Relaxed surfaces of Na2Ni3O7 (P63/m)

Miller indices refer to the conventional cell with roughly a = 7.4 Å, c = 10.9 Å. A slab's termination, or an adsorbate's site, needn't be the most stable one. Unless it was free, the lattice is the bulk crystal's, which may come from another functional.

A (12-32) slab (40 Na, 60 Ni and 140 O atoms), relaxed in r2SCAN+U:
240
Lattice="13.1995 0 0 -4.9941 17.6564 0 0 0 25.9276" pbc="T T F"
O 6.889 4.428 7.548
O -2.809 12.109 7.518
O -0.319 16.967 7.459
O 6.017 1.748 7.582
O -1.202 14.329 7.635
O -3.689 14.816 7.646
O -3.047 16.031 7.566
Na -0.305 12.13 7.651
Na 1.593 15.778 7.657
Na 5.753 17.286 7.767
Na 9.076 3.669 7.92
O 10.271 1.787 7.991
O 3.794 16.226 7.995
O -0.517 6.472 8.224
O 0.665 8.915 8.201
O 11.431 4.08 8.265
O 2.824 13.884 8.285
O 1.707 11.428 8.404
Ni 4.863 0.749 8.541
Na 7.394 13.595 8.539
Ni -1.35 15.899 8.533
Ni 11.79 2.302 8.614
Ni 5.978 3.211 8.607
Ni -0.144 4.761 8.636
Ni 1.06 7.227 8.646
Ni 9.418 11.136 8.634
Ni -2.56 13.6 8.567
Ni 4.407 14.739 8.608
Ni 6.923 5.798 8.663
Ni 2.228 9.728 8.702
O 3.865 10.457 8.683
Ni 3.319 12.179 8.698
Na 2.665 3.443 8.834
O 12.431 0.579 8.891
O 0.368 2.981 8.886
O 1.581 5.443 8.93
O 5.045 12.923 8.907
O 6.14 15.385 8.863
O 2.77 7.948 8.986
Na 8.345 0.707 9.421
O 4.586 2.364 9.376
Na -3.702 17.383 9.389
O 6.108 0.054 9.6
O 7.445 2.867 9.571
O 8.286 10.15 9.638
O -1.369 17.468 9.621
O 5.834 4.748 9.741
O 8.446 5.32 9.654
Na 10.866 5.977 9.65
O 6.941 7.302 9.664
O 9.552 7.814 9.693
Na 5.764 9.561 9.715
O -2.467 10.337 9.651
O 9.348 12.68 9.691
O -1.245 12.797 9.7
O 0.034 15.37 9.677
O -2.431 15.009 9.761
Na -0.537 9.315 10.075
O 11.661 2.307 10.418
O 1.826 9.695 10.447
Na 2.057 14.491 10.446
O 4.342 14.831 10.417
O -0.326 4.797 10.494
O 0.821 7.29 10.48
O 3.171 12.443 10.454
O 5.467 17.386 10.457
Ni 12.107 0.517 10.687
Ni 8.399 6.844 10.714
Ni 9.582 9.326 10.699
Ni 5.997 15.629 10.668
Ni 0.189 3.035 10.777
Ni 7.307 4.213 10.779
Ni 1.356 5.499 10.83
Ni 2.517 8.061 10.82
Ni -2.37 11.866 10.804
Ni 4.858 13.026 10.762
Ni -1.089 14.302 10.831
Ni 0.03 16.882 10.778
O 1.847 3.753 10.977
Na 5.201 6.58 10.966
O 7.664 16.415 10.985
O 0.644 1.26 11.07
O 6.566 13.831 11.054
Na 9.029 14.561 11.142
O 3.007 6.244 11.176
O 4.189 8.65 11.216
O 5.472 11.371 11.184
Na 7.718 11.661 11.317
O -1.049 11.035 11.719
Na 3.925 2.734 11.761
O 8.694 3.618 11.832
O 9.826 6.17 11.826
O 8.493 8.33 11.824
O -2.191 8.674 11.799
Na 1.31 11.63 11.81
O -2.321 13.373 11.818
O 0.355 13.786 11.803
O 1.42 16.251 11.849
O 7.314 5.767 11.899
O 9.707 10.843 11.883
O -1.054 15.796 11.928
O 5.02 0.597 11.996
O 7.661 1.034 11.956
O 6.277 3.304 11.972
Na 10.712 2.833 12.381
O 11.902 0.6 12.587
O -0.199 3.029 12.562
O 1.091 5.784 12.618
O 4.619 13.168 12.595
O 5.813 15.7 12.582
Na 4.493 17.507 12.553
Na -0.03 7.807 12.692
O 2.281 8.163 12.676
O 3.438 10.648 12.799
Ni 0.431 1.363 12.915
Ni 7.634 2.556 12.949
Ni -2.113 10.195 12.932
Ni 7.468 16.461 12.93
Ni 6.482 0.073 12.968
Ni 8.777 5.153 12.979
Ni 2.781 6.346 13.013
Ni 9.929 7.636 12.959
Ni 3.948 8.905 12.998
Ni 5.091 11.405 12.971
Ni 6.326 13.961 12.957
Ni 0.331 15.17 12.995
O 7.979 14.717 13.129
Na -1.753 17.558 13.236
O 2.121 1.925 13.31
O 4.509 7.109 13.341
O 5.604 9.665 13.346
O 6.798 12.198 13.332
O -4.064 17.202 13.252
O 3.41 4.68 13.365
Na 6.924 7.858 13.375
Na 5.699 4.876 13.547
O -1.808 7.112 13.932
O 9.097 1.942 14.029
O 10.134 4.405 13.955
O 8.75 6.675 13.972
O -0.729 9.569 14
O 1.71 14.522 14.045
O 6.585 1.538 14.101
O 7.717 4.091 14.096
O 9.997 9.114 14.079
O -2.137 11.579 14.125
O 0.538 11.992 14.11
Na -3.092 13.736 14.117
O 0.409 16.691 14.129
O 2.923 17.035 14.103
Na -0.713 4.975 14.167
O -0.734 14.33 14.209
Na 3.699 13.704 14.61
O 5.945 13.994 14.743
O 7.228 16.715 14.712
O 0.204 1.465 14.752
Na 2.388 10.804 14.785
O 2.568 6.449 14.857
O 3.753 8.95 14.942
O 4.851 11.534 14.873
Na 11.21 1.129 14.961
O 1.364 3.956 14.95
Ni 1.855 2.21 15.097
Ni 9.104 3.496 15.148
Ni -1.813 8.483 15.15
Ni -0.694 11.063 15.097
Ni 0.588 13.499 15.124
Ni -4.3 17.304 15.107
Ni 8.011 0.864 15.214
Ni 3.022 4.674 15.151
Ni 4.304 7.192 15.241
Ni 6.559 12.339 15.165
Ni 1.835 16.039 15.229
Ni 5.419 9.736 15.26
O 2.39 0.418 15.447
O 3.537 2.912 15.433
O 4.75 5.402 15.509
O 5.95 7.979 15.47
O 7.075 10.534 15.511
Na 9.36 10.875 15.482
O 8.246 12.923 15.473
O -3.608 15.671 15.481
Na -1.245 16.05 15.852
O 10.577 2.96 16.187
O 0.648 10.356 16.166
O -0.537 12.568 16.227
O 2.069 12.685 16.237
Na 5.652 15.804 16.212
O 1.865 17.551 16.235
O 9.47 0.407 16.263
Na 5.545 1.732 16.277
O 7.965 2.388 16.273
O 10.303 7.655 16.327
O -0.413 7.897 16.307
O -1.816 9.996 16.25
O 0.685 15.028 16.277
O 3.131 15.216 16.289
O 8.966 4.842 16.357
Na 8.066 7.002 16.507
Na 1.92 7.982 16.539
O -1.374 5.345 16.551
O -4.552 17.417 16.942
O 1.63 2.266 16.997
O 2.844 4.727 17.042
O 3.98 7.13 17.037
O 6.372 12.442 17.021
Na 0.547 4.266 17.094
O 5.277 9.98 17.064
Ni 8.097 13.187 17.23
O 7.552 14.909 17.244
Ni -4.011 15.637 17.226
Ni 2.151 0.482 17.282
Ni 9.488 1.911 17.265
Ni 3.355 2.948 17.292
Ni 10.433 4.498 17.321
Ni 4.621 5.407 17.314
Ni 7.009 10.626 17.32
Ni 1.999 14.229 17.293
Ni -1.652 6.96 17.387
Ni -0.433 9.466 17.395
Ni 0.778 11.765 17.36
Na 4.023 11.77 17.389
O -3.49 13.938 17.524
O 8.593 11.482 17.643
O 3.729 1.237 17.704
O 4.979 3.629 17.663
O -2.447 16.45 17.726
O 6.14 5.922 17.936
O 7.623 9.139 17.933
Na 7.335 4.04 18.008
Na 5.663 8.079 18.161
O 10.394 5.961 18.346
Na 9.824 9.588 18.271
O 1.907 10.549 18.282
O -0.581 11.036 18.293
Na -1.478 13.236 18.276
O 9.521 3.281 18.38
O 1.264 9.334 18.362
O 1.026 13.256 18.41
O -1.464 8.398 18.469

A (11-23) slab (32 Na, 48 Ni and 112 O atoms), relaxed in r2SCAN+U with the first 74 atoms held:
192
Lattice="12.7461 0 0 6.373 15.5538 0 0 0 25.1176" pbc="T T F"
Na 6.043 1.63 10.715
Ni 15.445 13.317 10.709
O 12.133 6.747 10.839
Na 16.134 9.354 10.767
O 5.76 11.875 10.781
Ni 10.949 5.327 10.888
O 9.736 3.919 10.959
O 9.736 14.345 11.016
O 15.756 11.54 11.113
Ni 8.17 5.004 11.242
O 9.383 6.413 11.171
O 6.986 3.584 11.291
O 6.986 14.01 11.348
Na 2.985 0.977 11.363
Na 13.076 8.702 11.415
Ni 10.047 12.567 11.421
O 13.07 11.002 11.549
O 4.249 3.145 11.64
Ni 5.471 4.621 11.589
O 6.697 5.973 11.706
Na 6.373 8.401 11.713
Na 10.091 0.572 11.765
Ni 7.275 12.165 11.82
O 16.995 13.658 11.785
O 3.977 5.659 11.919
O 10.35 10.786 11.862
O 1.651 2.728 12.042
Ni 2.699 4.218 11.989
O 7.699 10.419 12.127
Ni 17.322 11.815 12.201
O 14.397 13.253 12.199
O 14.072 5.39 12.284
O 11.42 2.33 12.438
O 4.723 10.021 12.523
Ni 14.543 11.459 12.521
O 11.42 12.854 12.594
Ni 10.047 3.501 12.733
O 11.096 4.991 12.68
O 8.77 2.061 12.803
O 14.87 9.616 12.937
Ni 11.844 11.108 12.902
O 8.77 12.488 12.86
O 6.049 1.747 13.016
Na 15.401 7.148 12.957
Na 12.746 14.872 13.009
Ni 7.275 3.099 13.133
O 8.497 4.575 13.081
O 6.049 12.272 13.173
Ni 9.072 10.706 13.301
Na 6.043 14.572 13.307
O 5.76 4.136 13.431
Na 9.761 6.743 13.359
O 12.133 9.263 13.373
Ni 4.576 2.716 13.48
O 3.363 1.307 13.551
O 16.109 11.734 13.609
O 9.383 8.929 13.705
Ni 1.797 2.393 13.834
O 3.01 3.801 13.763
O 0.613 0.973 13.883
O 13.359 11.399 13.941
Na 6.703 6.09 14.007
Ni 16.42 9.956 14.013
Na 15.731 13.92 13.955
O 6.697 8.39 14.141
O 10.622 0.533 14.233
Ni 11.844 2.009 14.181
O 13.07 3.361 14.298
Na 12.746 5.79 14.305
Ni 13.648 9.554 14.412
O 10.622 11.046 14.378
Na 10.091 13.514 14.357
O 10.35 3.047 14.512
O 3.977 8.175 14.454
O 8.728 7.453 7.632
O 10.922 10.287 7.579
Ni 9.858 8.999 7.748
O 5.62 2.726 7.77
O 5.972 7.167 7.773
O 14.992 14.804 7.846
Ni 5.674 1.043 8.043
O 1.921 2.156 7.987
Na 6.291 4.98 8.03
O 8.31 9.906 7.994
Na 9.707 12.118 7.997
O 10.231 1.275 8.147
Ni 7.194 8.433 8.103
O 12.15 14.672 8.145
Na 12.93 3.791 8.179
Ni 2.497 0.619 8.387
O 3.34 6.594 8.367
Ni 4.54 8.039 8.409
O 5.692 9.42 8.425
Na 15.661 11.492 8.431
O 9.324 14.304 8.509
O 15.726 9.043 8.564
O 10.971 2.206 8.732
O 13.374 6.18 8.694
Ni 14.56 7.646 8.727
Na 6.668 11.379 8.742
O 7.261 1.039 8.796
Na 3.683 3.34 8.798
O 13.061 8.616 8.948
Ni 16.412 15.219 8.896
Na 8.71 3.008 8.969
Ni 11.853 7.242 9.012
O 6.686 13.649 8.952
O 4.187 0.829 9.106
O 10.641 5.811 9.052
Ni 13.714 14.787 9.173
O 10.366 8.263 9.312
Na 12.513 11.121 9.291
O 16.718 13.359 9.293
O 8.056 5.315 9.434
Ni 9.089 6.835 9.376
O 14.107 12.986 9.499
Ni 10.934 14.497 9.558
O 1.493 0.304 9.796
O 7.705 7.988 9.755
O 5.006 4.963 9.858
O 11.046 12.702 9.881
Ni 8.155 14.078 9.946
O 17.832 15.468 10.006
Ni 3.649 6.121 10.149
O 4.699 7.601 10.138
O 2.396 4.676 10.201
Na 9 9.824 10.34
O 8.498 12.238 10.34
Ni 18.215 13.719 10.315
O 15.158 15.082 10.295
O 12.423 4.356 10.404
Ni 13.632 5.701 10.526
O 14.839 7.193 10.527
O 12.41 14.927 10.527
Na 12.699 1.946 10.564
O 8.061 0.087 14.628
Ni 9.075 1.608 14.575
O 13.972 7.772 14.736
Ni 10.897 9.211 14.813
O 8.027 10.695 14.78
O 7.708 2.769 14.89
O 11.39 15.324 14.992
Ni 8.196 8.912 15.115
O 11.224 7.394 15.218
Ni 3.629 0.9 15.335
O 4.68 2.373 15.264
O 8.541 7.075 15.312
O 5.005 10.228 15.253
O 8.738 15.024 15.34
O 15.155 9.863 15.445
Ni 5.484 8.473 15.523
Na 6.48 12.196 15.473
O 18.723 14.67 15.607
Ni 0.861 0.47 15.725
O 2.079 1.955 15.668
O 12.437 9.547 15.828
Ni 15.423 8.017 15.887
Ni 10.878 0.107 16.024
Na 3.289 3.993 16.037
Na 12.43 11.963 16.012
O 12.098 1.514 16.051
O 2.959 6.243 16.145
O 5.899 6.663 16.064
O 9.703 9.242 16.17
Ni 9.979 6.484 16.267
Ni 12.706 7.708 16.335
O 9.358 1.222 16.369
O 13.32 13.965 16.413
O 16.069 14.271 16.354
Ni 14.425 15.37 16.404
Na 9.321 3.646 16.487
O 7.012 8.775 16.553
Na 12.917 3.533 16.702
Na 9.383 11.376 16.676
O 10.642 13.491 16.731
Ni 11.78 14.916 16.68
Na 6.166 2.933 16.76
Ni 7.588 7.011 16.84
O 11.334 5.424 16.888
O 6.652 0.689 17.003
O 12.586 6.024 17.049
O 4.188 8.242 16.952
Ni 9.011 14.464 17.034
O 3.929 0.382 17.096
Ni 4.47 6.346 17.069
O 8.626 5.634 17.214
O 14.211 8.082 17.236
Na 16.435 10.408 17.224
O 8.064 13.052 17.168
O 1.278 0.04 17.422
O 4.804 4.753 17.504
O 16.741 14.613 17.511

A (10-13) slab (32 Na, 48 Ni and 112 O atoms), relaxed in r2SCAN+U:
192
Lattice="7.3589 0 0 3.6795 22.0366 0 0 0 27.5702" pbc="T T F"
Na 5.401 13.662 7.628
O 7.348 6.2 7.701
O 6.66 17.495 7.809
O 5.58 21.894 7.8
O 9.014 15.857 7.919
Ni 6.598 19.291 7.935
O 6.683 21.094 7.934
O 8.239 8.428 7.966
Ni 6.411 7.742 8.15
Na 3.765 1.177 8.246
O 2.617 5.224 8.152
O 4.858 19.053 8.246
O 8.351 19.213 8.24
O 5.494 9.168 8.276
Ni 8.569 17.477 8.273
Ni 1.62 6.798 8.355
O 5.245 4.424 8.549
O 8.717 9.559 8.545
O 4.363 15.468 8.494
Na 7.496 1.775 8.607
Na 8.993 11.809 8.626
Ni 4.843 17.333 8.574
O 7.933 3.824 8.831
Ni 4.165 5.956 8.853
O 6.839 14.614 9.02
O 3.169 7.426 9.058
Ni 6.817 5.179 9.223
O 3.006 17.445 9.215
O 9.524 13.847 9.421
Ni 2.67 15.633 9.389
O 3.059 2.836 9.453
O 5.713 6.716 9.471
Na 4.572 20.832 9.571
Ni 2.042 4.364 9.712
Na 6.867 10.053 9.736
O 5.551 1.92 9.773
O 4.788 13.142 9.883
Na 8.442 20.631 9.883
O 1.008 5.899 9.972
Na 3.754 9.606 9.953
Ni 5.338 14.988 9.997
Ni 4.739 3.547 10.111
O 5.626 16.788 10.182
O 7.411 12.327 10.313
O 1.144 1.027 10.383
Ni 7.939 14.155 10.385
O 3.669 5.081 10.475
O 8.584 15.872 10.519
O 2.596 11.605 10.699
O 3.667 0.398 10.766
O 6.203 4.386 10.78
Ni 3.224 13.321 10.891
Ni 2.58 1.954 11.024
O 3.718 15.181 10.97
O 5.397 10.798 11.221
O 10.012 21.652 11.211
O 1.681 3.521 11.321
Na 2.384 7.084 11.282
Ni 5.812 12.562 11.333
Ni 5.262 1.161 11.43
O 6.409 14.399 11.407
Na 3.92 17.551 11.456
Na 7.294 17.84 11.634
O 4.226 2.667 11.691
Na 5.473 6.399 11.66
O 7.924 9.992 11.714
O 5.257 20.815 11.739
Ni 8.485 11.762 11.783
Ni 0.509 0.385 11.949
O 9.011 13.533 11.863
O 7.93 20.139 12.044
O 3.106 9.062 12.158
O 6.77 1.799 12.265
O 4.32 12.958 12.304
Ni 6.832 21.568 12.388
O 2.087 1.112 12.613
O 5.769 8.449 12.569
O 10.48 19.275 12.644
Ni 6.286 10.223 12.701
Na 9.282 15.555 12.734
Na 3.232 4.37 12.795
O 6.837 12.005 12.765
Ni 9.439 20.787 12.862
Na 7.331 4.088 12.974
O 8.388 7.599 13.027
O 4.709 0.278 13.054
Ni 1.606 9.431 13.131
Na 5.037 14.96 13.118
O 5.602 18.414 13.073
O 1.983 11.205 13.299
Ni 4.753 20.014 13.332
O 3.673 6.796 13.404
Ni 4.198 8.636 13.546
O 8.509 17.567 13.591
O 3.669 21.573 13.576
O 6.214 6.087 13.785
O 4.825 10.34 13.785
Ni 6.84 7.791 14.025
O 3.69 16.89 13.995
O 6.209 20.897 13.979
O 7.365 9.631 14.166
Ni 9.964 18.449 14.238
O 1.696 5.222 14.272
Ni 2.074 6.996 14.439
Na 6.001 1.467 14.453
O 2.65 8.828 14.544
O 6.329 16.149 14.517
O 9.115 20.049 14.497
Na 3.707 12.339 14.596
Ni 5.279 17.676 14.708
Na 1.756 0.871 14.836
O 4.201 4.421 14.806
Na 7.807 12.057 14.775
Ni 4.752 6.204 14.869
O 4.237 19.188 14.927
O 5.269 7.978 15.001
O 8.952 15.315 14.958
Ni 7.886 16.896 15.182
O 6.718 3.469 15.267
O 4.269 14.628 15.305
O 7.932 7.364 15.413
O 6.788 18.325 15.526
Ni 3.171 16.042 15.622
O 2.028 2.894 15.708
Ni 2.553 4.664 15.787
O 9.461 17.648 15.832
O 3.114 6.435 15.856
Na 5.565 10.028 15.91
O 6.813 13.76 15.879
Na 7.424 20.623 15.937
Ni 5.776 15.266 16.14
Na 10.798 20.912 16.114
O 4.629 2.028 16.163
Ni 5.227 3.865 16.238
O 9.357 12.906 16.249
O 5.641 5.629 16.349
Na 8.655 9.343 16.288
O 4.705 16.811 16.359
Ni 8.458 14.473 16.546
O 7.321 1.245 16.6
Ni 7.815 3.106 16.679
O 4.835 12.041 16.79
O 7.371 16.029 16.804
O 1.083 4.822 16.872
O 2.455 0.555 17.051
O 7.369 11.346 17.095
Ni 3.1 2.271 17.185
O 9.894 15.399 17.187
O 3.627 4.1 17.257
O 9.092 21.676 17.389
Ni 6.299 12.88 17.459
Ni 5.7 1.438 17.573
Na 7.284 6.821 17.617
O 2.671 10.528 17.598
O 6.25 3.285 17.687
Na 6.276 17.833 17.687
Na 4.172 6.374 17.834
O 5.487 14.507 17.797
Ni 8.996 12.063 17.858
Na 10.146 17.631 17.999
O 1.515 2.58 18.149
O 5.325 9.711 18.099
O 7.98 13.59 18.117
Ni 1.01 0.794 18.181
Ni 4.221 11.248 18.347
O 4.353 21.019 18.355
O 7.869 9.001 18.512
O 4.2 1.813 18.551
Ni 6.874 10.471 18.717
O 3.105 12.603 18.739
Na 2.046 4.618 18.944
O 2.321 6.868 19.026
O 5.793 12.003 19.021
Na 3.543 14.652 18.964
Ni 9.875 21.131 18.997
O 6.675 0.959 19.076
Ni 2.06 9.629 19.215
O 5.544 7.259 19.294
Na 7.273 15.25 19.324
O 6.367 19.251 19.33
O 9.86 19.411 19.324
Ni 6.149 20.987 19.297
Ni 4.628 8.684 19.42
O 8.422 11.203 19.418
O 2.799 7.998 19.604
O 8.035 17.37 19.636
Ni 8.12 19.173 19.635
O 2.025 0.57 19.651
O 9.138 16.57 19.77
O 8.057 20.969 19.761
Na 5.637 2.765 19.942
O 3.69 10.227 19.869

A (10-10) slab (16 Na, 24 Ni and 56 O atoms), relaxed in r2SCAN+U:
96
Lattice="7.3589 0 0 0 10.9578 0 0 0 28.2255" pbc="T T F"
Na 7.203 8.218 7.166
O 5.605 6.582 7.388
O 5.605 9.855 7.388
Na 4.039 8.218 7.896
O 0.595 6.437 8.365
O 0.595 10 8.365
Ni 6.281 5.677 8.655
Ni 6.281 10.759 8.655
O 4.796 0.828 8.976
O 4.796 4.651 8.976
O 3.088 6.574 9.368
O 3.088 9.863 9.368
Ni 1.543 5.636 9.607
Ni 1.543 10.8 9.607
O 0.017 0.925 9.831
O 0.017 4.554 9.831
Na 5.504 2.739 9.994
O 5.787 6.492 10.197
O 5.787 9.945 10.197
Ni 4.183 5.552 10.423
Ni 4.183 10.885 10.423
O 2.644 0.898 10.733
O 2.644 4.581 10.733
Na 2.393 8.218 10.781
Na 1.272 2.739 10.875
O 1.023 6.464 11.148
O 1.023 9.972 11.148
Ni 6.84 0.016 11.417
Ni 6.84 5.463 11.417
Na 5.416 8.218 11.567
O 5.264 0.949 11.672
O 5.264 4.53 11.672
O 3.67 6.513 12.016
O 3.67 9.923 12.016
Ni 2.08 5.489 12.329
Ni 2.08 10.948 12.329
O 0.592 1.053 12.428
O 0.592 4.426 12.428
O 6.222 6.484 12.805
O 6.222 9.952 12.805
Ni 4.759 5.484 13.2
Ni 4.759 10.953 13.2
O 3.117 0.948 13.501
O 3.117 4.531 13.501
O 1.704 6.499 13.807
O 1.704 9.938 13.807
Na 3.221 8.218 13.864
Na 0.023 2.739 14.025
Na 7.336 8.218 14.2
O 5.655 1.02 14.419
Na 4.138 2.739 14.361
O 5.655 4.459 14.419
O 4.242 6.427 14.724
O 4.242 10.01 14.724
Ni 2.6 0.005 15.025
Ni 2.6 5.474 15.025
O 1.137 1.005 15.42
O 1.137 4.474 15.42
O 6.767 6.532 15.797
O 6.767 9.905 15.797
Ni 5.279 0.01 15.897
Ni 5.279 5.469 15.897
O 3.689 1.034 16.209
O 3.689 4.445 16.209
O 2.095 6.428 16.554
O 2.095 10.009 16.554
Na 1.943 2.739 16.659
Ni 0.519 5.495 16.808
Ni 0.519 10.942 16.808
O 6.336 0.986 17.077
O 6.336 4.493 17.077
Na 4.966 2.739 17.444
Na 6.087 8.218 17.35
O 4.715 6.377 17.492
O 4.715 10.06 17.492
Ni 3.176 0.073 17.802
Ni 3.176 5.406 17.802
O 1.572 1.013 18.028
O 1.572 4.466 18.028
Na 1.855 8.218 18.231
O 7.342 6.404 18.394
O 7.342 10.032 18.394
Ni 5.816 0.157 18.618
Ni 5.816 5.321 18.618
O 4.271 1.095 18.858
O 4.271 4.384 18.858
O 2.563 6.307 19.249
O 2.563 10.13 19.249
Ni 1.078 0.198 19.57
Ni 1.078 5.281 19.57
O 6.764 0.958 19.86
O 6.764 4.521 19.86
Na 3.32 2.739 20.329
O 1.754 1.103 20.838
O 1.754 4.376 20.838
Na 0.156 2.739 21.06

A (11-23) slab (32 Na, 48 Ni and 112 O atoms), relaxed in r2SCAN+U:
192
Lattice="12.7461 0 0 6.373 15.5538 0 0 0 25.0351" pbc="T T F"
O 6.486 15.346 7.321
O 9.605 14.911 7.401
O 5.058 5.101 7.479
Ni 7.915 14.168 7.616
O 14.54 14.775 7.684
O 2.399 4.761 7.807
O 4.656 7.647 7.826
Na 8.941 10.22 7.752
O 12.427 4.496 7.886
Ni 3.694 6.228 7.893
O 8.596 12.473 7.986
Ni 5.743 13.821 7.966
Na 6.071 1.768 8.093
Na 12.758 2.299 8.153
O 14.825 7.206 8.188
Na 16.061 9.348 8.227
Ni 13.66 5.78 8.263
O 5.76 11.961 8.322
O 10.458 14.364 8.344
O 7.673 0.222 8.434
Ni 15.235 13.357 8.372
O 9.742 3.912 8.488
Ni 10.986 5.338 8.521
O 12.125 6.743 8.609
O 9.431 6.33 8.688
O 15.697 11.566 8.656
O 7.007 3.617 8.84
Na 3.034 1.031 8.908
Ni 8.249 5.018 8.899
Na 13.103 8.724 8.854
Na 9.907 0.615 9.03
O 13.028 11.012 9.093
Ni 10.06 12.744 9.09
O 16.877 13.787 9.054
O 4.287 3.162 9.201
Ni 5.51 4.662 9.167
O 6.772 6.013 9.233
O 7.06 13.992 9.189
O 10.314 10.83 9.427
Ni 7.278 12.169 9.428
Ni 2.732 4.206 9.548
Na 6.242 8.489 9.459
O 1.689 2.705 9.581
O 3.982 5.638 9.572
O 7.706 10.404 9.641
Ni 17.268 11.862 9.699
O 14.211 13.218 9.817
O 14.101 5.339 9.932
O 11.386 2.258 9.974
O 4.672 10.09 10.052
Ni 14.491 11.438 10.089
O 11.45 12.895 10.235
Ni 10.047 3.46 10.275
O 11.1 4.939 10.262
O 8.788 2.036 10.358
Na 10.541 7.23 10.417
O 6.045 1.733 10.507
Na 15.381 7.209 10.498
O 14.858 9.615 10.491
Ni 11.817 11.114 10.462
O 8.711 12.472 10.534
O 8.508 4.522 10.644
Ni 7.276 3.069 10.658
O 5.967 12.289 10.713
Na 12.734 14.965 10.669
O 12.111 9.238 10.913
Ni 9.064 10.698 10.863
Na 18.614 14.6 10.938
Ni 4.595 2.703 11.022
O 5.794 4.121 11.006
O 3.377 1.285 11.099
O 16.067 11.764 11.141
O 3.031 3.766 11.331
O 9.385 8.922 11.269
Ni 1.811 2.369 11.378
O 0.614 0.947 11.455
O 13.334 11.358 11.519
Na 15.586 13.91 11.547
Na 6.827 6.119 11.56
Ni 16.403 9.982 11.567
Ni 11.842 1.986 11.734
O 6.693 8.401 11.719
O 10.611 0.522 11.822
O 13.073 3.342 11.813
O 10.611 11.042 11.927
Na 12.771 5.805 11.978
O 3.987 8.198 12.018
Ni 13.639 9.527 11.966
Ni 9.072 1.61 12.146
O 10.355 3.031 12.06
Na 10.048 13.381 12.065
O 7.991 0.152 12.222
O 14.084 7.782 12.297
O 7.718 2.797 12.408
Ni 10.94 9.216 12.362
O 8.015 10.626 12.359
O 11.401 15.254 12.627
O 11.104 7.425 12.676
Ni 8.18 8.835 12.673
O 5.036 10.269 12.738
O 4.755 2.346 12.813
Ni 3.674 0.888 12.889
Na 9.071 4.67 12.971
O 15.132 9.853 13.017
O 8.764 15.02 12.976
O 8.508 7.01 13.108
Ni 5.481 8.524 13.069
Na 6.348 12.246 13.057
O 2.135 1.975 13.213
O 6.046 14.71 13.222
Ni 0.904 0.511 13.301
O 12.426 9.65 13.316
Na 3.533 4.141 13.488
O 5.785 6.693 13.516
Ni 15.462 8.069 13.468
Na 12.292 11.932 13.475
O 12.132 1.551 13.58
Ni 10.935 0.128 13.657
O 16.088 14.285 13.704
O 9.734 9.129 13.766
O 9.369 1.212 13.936
O 3.052 6.288 13.894
O 13.325 13.93 14.029
Ni 14.524 15.348 14.013
Na 13.252 3.451 14.098
O 7.009 8.813 14.123
Ni 10.055 7.353 14.172
O 13.152 5.762 14.322
Na 6.385 3.086 14.366
O 10.611 13.529 14.391
Ni 11.843 14.982 14.377
O 6.702 0.764 14.529
O 10.408 5.579 14.501
O 4.261 8.437 14.544
Na 16.484 10.843 14.537
Ni 7.302 6.937 14.573
Na 8.578 10.821 14.618
O 3.958 0.462 14.678
O 7.669 5.156 14.8
O 8.019 13.112 14.773
Ni 9.072 14.591 14.76
Ni 4.628 6.613 14.946
O 14.447 7.961 14.983
O 1.36 0.239 15.061
O 17.765 12.713 15.103
O 4.908 4.833 15.218
Ni 14.598 6.189 15.336
O 11.413 7.647 15.394
O 15.138 12.413 15.463
Ni 16.387 13.845 15.487
O 17.43 15.346 15.454
Ni 11.842 5.882 15.607
O 8.805 7.221 15.608
Na 12.877 9.562 15.576
O 12.059 4.059 15.847
O 12.347 12.038 15.802
O 14.832 14.889 15.834
Ni 9.059 5.307 15.945
O 6.091 7.039 15.942
Ni 13.609 13.389 15.868
Na 2.839 1.882 16.005
O 2.242 4.264 15.981
Na 9.712 1.466 16.127
Ni 10.87 13.033 16.137
Na 6.016 9.327 16.182
O 12.112 14.434 16.195
O 9.688 11.721 16.347
O 3.422 6.485 16.379
O 6.994 11.308 16.426
Ni 8.133 12.713 16.514
O 9.377 14.14 16.547
O 5.073 2.276 16.601
O 8.661 3.687 16.691
Ni 3.884 4.694 16.663
O 13.359 6.091 16.713
Na 15.804 8.703 16.809
O 17.04 10.845 16.847
Ni 5.459 12.272 16.772
Na 12.735 0.199 16.882
Na 6.675 0.73 16.942
O 10.523 5.578 17.049
Ni 13.376 4.23 17.07
Ni 15.425 11.823 17.142
O 6.692 13.555 17.149
O 14.463 10.404 17.209
O 16.72 13.29 17.228
Na 10.178 7.831 17.283
O 4.579 3.276 17.351
Ni 11.205 3.883 17.419
O 9.515 3.14 17.634
O 14.061 12.95 17.556
O 12.633 2.705 17.714
